Relaxed crystal structures

KAuSe2 (Immm), relaxed in r2SCAN:
{"group": "Immm", "cell": {"a": 6.339, "b": 9.256, "c": 3.815}, "sites": [["K", "2d", 0.5, 0, 0.5], ["Au", "2a", 0, 0, 0], ["Se", "4h", 0, 0.1733, 0.5]]}

KAuSe2 (Pmmm), relaxed in r2SCAN:
{"group": "Pmmm", "cell": {"a": 4.714, "b": 6.893, "c": 3.7}, "sites": [["K", "1f", 0.5, 0.5, 0], ["Au", "1a", 0, 0, 0], ["Se", "2n", 0, 0.2408, 0.5]]}

KAuSe2 (P2/m), relaxed in r2SCAN:
{"group": "P2/m", "cell": {"a": 4.709, "b": 3.702, "c": 6.88, "beta": 93.97}, "sites": [["K", "1g", 0.5, 0, 0.5], ["Au", "1a", 0, 0, 0], ["Se", "2n", 0.9749, 0.5, 0.2394]]}
